Relaxed structures from a DFT study of the aqueous equilibrium [Pb(H2O)6]²⁺ + H3SiO4⁻ ⇌ [Pb(H3SiO4)(H2O)3]⁺ + 3 H2O; ligand, in any protonation state: silicate

They can include metastable forms and fragments. Learned potentials proposed many of the starting structures.

A dissolved species (11 H, 8 O, 1 Pb and 1 Si atoms, charge +1, singlet), relaxed in B3LYP-D4 in a continuum of water:
21
pbc="F F F"
Pb 1.185 -1.262 0.597
O 0.684 0.528 -0.686
Si -0.67 1.346 -0.871
O -1.949 0.436 -1.369
O -1.007 2.02 0.621
O -0.631 2.531 -2.015
O 3.21 0.381 1.083
O 1.198 -2.287 -1.892
O -1.423 -1.844 0.17
O -0.006 0.19 2.395
H 2.907 1.286 0.9
H -1.504 -2.715 -0.253
H 0.556 -1.793 -2.427
H -0.712 -0.3 2.845
H -1.977 -0.437 -0.923
H 0.014 3.245 -1.9
H -1.845 2.494 0.732
H 3.464 0.388 2.02
H -1.927 -1.915 0.997
H 0.892 -3.208 -1.927
H -0.46 0.916 1.902

A dissolved species (9 H, 7 O, 1 Pb and 1 Si atoms, charge +1, singlet), relaxed in B3LYP-D4 in a continuum of water:
18
pbc="F F F"
Pb 0.564 -1.742 -1.42
O -0.471 0.264 -1.367
Si -0.404 1.438 -0.3
O 1.138 2.051 -0.299
O -1.528 2.582 -0.657
O -0.609 0.917 1.27
O 2.627 -0.186 -0.974
O 0.644 -1.57 1.1
O -1.864 -2.481 -0.766
H -1.89 -3.352 -0.338
H 2.276 0.685 -0.677
H -1.605 3.357 -0.079
H 0.132 -2.292 1.498
H 1.399 2.669 0.401
H -1.515 0.785 1.589
H 0.175 -0.742 1.361
H -2.232 -1.868 -0.108
H 3.162 -0.516 -0.235

A dissolved species (7 H, 6 O, 1 Pb and 1 Si atoms, charge +1, singlet), relaxed in B3LYP-D4 in a continuum of water:
15
pbc="F F F"
Pb -2.074 -0.719 1.559
O -0.666 -1.566 0.024
Si 0.554 -0.901 -0.749
O 1.39 -1.874 -1.775
O -0.052 0.408 -1.577
O 1.658 -0.393 0.378
O 0.02 0.306 2.479
O -2.12 1.235 0.007
H 0.947 -2.187 -2.578
H 0.54 0.957 -2.114
H 2.456 0.08 0.099
H -0.062 1.266 2.599
H 0.751 0.175 1.827
H -1.381 1.136 -0.644
H -1.963 2.077 0.466

A dissolved species (13 H, 9 O, 1 Pb and 1 Si atoms, charge +1, singlet), relaxed in B3LYP-D4 in a continuum of water:
24
pbc="F F F"
Pb 0.176 -0.672 1.536
O 0.428 -0.608 -2.649
Si -1.12 -0.644 -2.04
O -0.961 -1.736 -0.787
O -2.034 -1.271 -3.26
O -1.638 0.705 -1.395
O 0.24 1.436 0.253
O -0.267 1.091 3.402
O 2.603 0.32 2.042
O -2.309 0.108 1.145
O 2.13 -0.934 -0.444
H 0.626 -0.023 -3.395
H -0.589 -2.611 -0.975
H -2.997 -1.196 -3.181
H -0.463 1.3 -0.471
H 1.088 1.545 -0.205
H -0.246 1.983 3.017
H 0.442 1.092 4.066
H 2.591 1.284 2.148
H 2.915 0.167 1.131
H -2.492 0.917 1.648
H -2.244 0.396 0.19
H 1.655 -0.804 -1.296
H 2.465 -1.843 -0.48

A dissolved species (11 H, 8 O, 1 Pb and 1 Si atoms, charge +1, singlet), relaxed in B3LYP-D4 in a continuum of water:
21
pbc="F F F"
Pb 1.597 0.704 0.033
O -0.068 -0.78 0.399
Si -1.599 -0.805 -0.04
O -2.468 0.495 0.475
O -2.483 -2.066 0.55
O -1.604 -0.866 -1.71
O 2.818 -1.538 -0.473
O 0.692 0.444 -2.422
O -0.509 2.465 0.37
O 1.891 0.159 2.621
H -1.935 1.319 0.487
H -2.227 -2.96 0.281
H -2.455 -0.802 -2.17
H 3.646 -1.632 0.027
H 2.254 -2.265 -0.161
H 0.508 1.307 -2.825
H -0.186 -0.001 -2.339
H -0.377 3.012 1.162
H -0.561 3.098 -0.365
H 2.004 0.954 3.166
H 1.062 -0.24 2.933

A dissolved species (13 H, 9 O, 1 Pb and 1 Si atoms, charge +1, singlet), relaxed in B3LYP-D4 in a continuum of water:
24
pbc="F F F"
Pb 1.4 0.811 0.227
O -0.381 -0.417 0.874
Si -1.678 -1.053 0.221
O -3.104 -0.702 0.965
O -1.744 -2.699 0.217
O -1.724 -0.491 -1.359
O 2.414 -1.724 -0.014
O 0.944 -0.708 -2.17
O -0.008 2.678 1.531
O -0.668 2.088 -1.164
O 2.042 0.409 2.736
H -3.308 0.231 1.124
H -0.963 -3.175 -0.102
H -2.468 -0.754 -1.923
H 2.062 -1.738 -0.926
H 3.378 -1.74 -0.116
H 1.208 -0.228 -2.969
H -0.035 -0.66 -2.14
H 0.505 3.477 1.728
H -0.52 2.894 0.729
H -0.353 2.484 -1.991
H -1.166 1.284 -1.429
H 1.332 -0.115 3.143
H 2.833 -0.15 2.808

A dissolved species (7 H, 6 O, 1 Pb and 1 Si atoms, charge +1, singlet), relaxed in B3LYP-D4 in a continuum of water:
15
pbc="F F F"
Pb 1.829 -1.813 0.62
O 0.131 2.518 0.415
Si -0.291 1.037 1.005
O -1.126 1.16 2.419
O -1.334 0.317 -0.084
O 1.016 0.165 1.248
O 2.082 -0.751 -1.647
O -0.487 -2.279 -0.154
H -0.556 3.195 0.325
H -1.998 1.583 2.403
H -1.379 0.689 -0.979
H 2.291 -1.404 -2.336
H 1.262 -0.322 -1.945
H -0.935 -1.401 -0.255
H -0.504 -2.693 -1.033

A dissolved species (13 H, 9 O, 1 Pb and 1 Si atoms, charge +1, singlet), relaxed in B3LYP-D4 in a continuum of water:
24
pbc="F F F"
Pb 1.013 -0.414 -1.069
O -0.241 1.074 0.085
Si -1.112 0.888 1.401
O -2.25 -0.305 1.322
O -0.054 0.513 2.64
O -1.923 2.28 1.748
O -1.459 -0.514 -2.385
O 0.559 1.402 -3.005
O -0.641 -2.288 0.216
O 2.834 1.452 -0.676
O 2.044 -0.762 1.389
H -1.876 -1.149 0.986
H -0.421 0.188 3.476
H -2.534 2.284 2.5
H -1.68 -1.368 -2.788
H -2.144 -0.371 -1.712
H 1.122 1.27 -3.785
H -0.299 1.005 -3.242
H -1.006 -2.92 -0.425
H -0.154 -2.831 0.856
H 3.238 1.24 0.182
H 3.564 1.394 -1.314
H 1.361 -0.365 1.98
H 2.06 -1.704 1.618

A dissolved species with 12 outer waters (33 H, 19 O, 1 Pb and 1 Si atoms, charge +1, singlet), relaxed in B3LYP-D4 in a continuum of water:
54
pbc="F F F"
Pb 1.671 -1.469 -1.004
O 0.971 0.681 -1.281
Si 0.66 1.789 -0.165
O 2.02 2.033 0.721
O 0.179 3.225 -0.795
O -0.506 1.232 0.89
O 3.606 -0.181 0.283
O 0.732 -1.245 1.319
O -0.8 -2.009 -1.484
H -1.012 -2.893 -1.082
H 3.172 0.673 0.518
H -0.799 3.42 -0.846
H 0.211 -2.042 1.604
H 1.976 2.599 1.539
H -1.305 0.82 0.462
H 0.155 -0.453 1.389
H -1.421 -1.354 -1.082
H 3.656 -0.671 1.131
O -0.316 0.883 -3.62
H -0.397 -0.033 -3.972
H 0.179 0.78 -2.76
O -0.283 -3.607 2.106
H -0.871 -3.644 2.876
H 0.598 -3.954 2.413
O -2.426 3.692 -1.065
H -2.643 2.93 -1.657
H -2.921 3.528 -0.248
O 2.251 -4.313 2.747
H 2.654 -3.414 2.795
H 2.405 -4.71 3.618
O -2.731 1.486 -2.64
H -1.859 1.28 -3.086
H -3.421 1.366 -3.309
O -1.182 -4.422 -0.343
H -2.098 -4.732 -0.282
H -0.91 -4.222 0.586
O 3.088 -1.663 2.629
H 3.217 -1.214 3.479
H 2.191 -1.394 2.317
O -2.44 -0.055 -0.449
H -2.684 0.479 -1.249
H -3.274 -0.3 -0.019
O -0.893 2.756 3.148
H -0.85 2.149 2.372
H -1.107 2.189 3.905
O -0.584 -1.819 -4.209
H -1.414 -2.058 -4.647
H -0.743 -1.974 -3.247
O 0.636 3.571 -3.582
H 0.338 2.682 -3.856
H 0.549 3.535 -2.607
O 1.726 3.543 2.924
H 0.793 3.292 3.141
H 2.256 3.232 3.673

A dissolved species with 12 outer waters (35 H, 20 O, 1 Pb and 1 Si atoms, charge +1, singlet), relaxed in B3LYP-D4 in a continuum of water:
57
pbc="F F F"
Pb 2.255 0.758 -0.83
O 0.345 -0.272 -0.138
Si -1.212 -0.03 -0.385
O -1.692 1.516 -0.03
O -2.149 -0.977 0.581
O -1.524 -0.329 -1.983
O 3.132 -1.772 -0.693
O 0.899 0.418 -3.139
O 0.616 2.864 -0.497
O 2.573 1.028 1.709
H -0.993 2.175 -0.27
H -2.003 -1.949 0.455
H -2.412 -0.068 -2.362
H 4.041 -1.904 -0.383
H 2.538 -2.241 -0.054
H 0.885 1.303 -3.577
H -0.03 0.214 -2.89
H 0.786 3.17 0.433
H 0.783 3.623 -1.078
H 2.044 1.824 1.954
H 2.181 0.29 2.241
O 1.412 -0.993 3.156
H 1.881 -1.365 3.939
H 1.358 -1.715 2.486
O -4.193 2.305 -0.934
H -4.168 3.231 -1.22
H -3.298 2.126 -0.563
O -3.919 0.413 -2.895
H -4.112 1.16 -2.275
H -3.882 0.814 -3.777
O -1.35 -3.554 0.034
H -1.115 -3.474 -0.929
H -1.924 -4.331 0.107
O -1.31 -0.484 3.315
H -1.625 -0.75 2.427
H -0.343 -0.679 3.31
O -1.503 2.198 2.725
H -1.733 2.05 1.785
H -1.413 1.274 3.068
O 0.926 2.923 -4.275
H 0.193 3.468 -3.947
H 1.724 3.408 -4.013
O 1.909 -2.203 -3.181
H 1.636 -1.273 -3.332
H 2.431 -2.154 -2.352
O -0.711 -2.958 -2.547
H 0.245 -2.81 -2.738
H -1.069 -2.047 -2.475
O 0.93 3.199 2.151
H 1.132 4 2.657
H 0.041 2.874 2.467
O 1.13 -2.532 0.937
H 0.406 -3.166 0.768
H 0.782 -1.677 0.544
O 2.72 -1.934 5.41
H 2.194 -2.587 5.899
H 3.546 -2.398 5.203

A dissolved species with 12 outer waters (37 H, 21 O, 1 Pb and 1 Si atoms, charge +1, singlet), relaxed in B3LYP-D4 in a continuum of water:
60
pbc="F F F"
Pb 1.055 1.129 -0.155
O -1.226 0.835 -0.02
Si -2.016 -0.116 0.996
O -1.71 0.276 2.569
O -3.654 0.002 0.846
O -1.531 -1.672 0.705
O 0.653 1.346 -2.77
O 0.685 -1.588 -0.879
O 1.641 -0.795 2.032
O 0.276 3.526 -0.661
O 0.418 2.122 2.331
H -1.23 -0.406 3.116
H -4.01 -0.025 -0.082
H -1.776 -2.373 1.356
H -0.33 1.344 -2.846
H 0.974 0.489 -3.148
H 1.46 -1.986 -0.429
H -0.102 -1.774 -0.316
H 2.146 -0.197 2.621
H 2.299 -1.313 1.522
H 0.864 3.863 -1.374
H 0.379 4.115 0.123
H -0.359 1.563 2.556
H 1.148 1.827 2.919
O 1.77 3.841 -2.98
H 1.467 2.904 -3.047
H 2.732 3.788 -2.876
O 0.314 4.784 1.778
H 0.344 3.86 2.128
H 1.137 5.198 2.079
O -0.301 -1.641 3.81
H -0.842 -2.394 3.498
H 0.434 -1.538 3.161
O -4.44 0.048 -1.748
H -3.653 0.506 -2.13
H -4.453 -0.826 -2.167
O 1.67 -1.077 -3.347
H 1.182 -1.458 -2.582
H 1.538 -1.68 -4.117
O -2.109 1.405 -2.417
H -1.81 1.242 -1.47
H -2.35 2.343 -2.454
O 3.184 -2.178 0.208
H 3.649 -3.027 0.242
H 3.585 -1.666 -0.541
O 2.614 1.177 3.756
H 2.565 1.024 4.713
H 3.441 1.665 3.617
O -2.315 -3.34 2.714
H -2.432 -4.289 2.557
H -3.225 -2.953 2.762
O 1.374 -2.684 -5.568
H 1.705 -3.586 -5.433
H 0.447 -2.803 -5.83
O 4.008 -0.711 -1.938
H 4.039 0.235 -1.725
H 3.22 -0.814 -2.527
O -4.669 -1.919 2.634
H -5.43 -2.393 2.264
H -4.445 -1.233 1.964
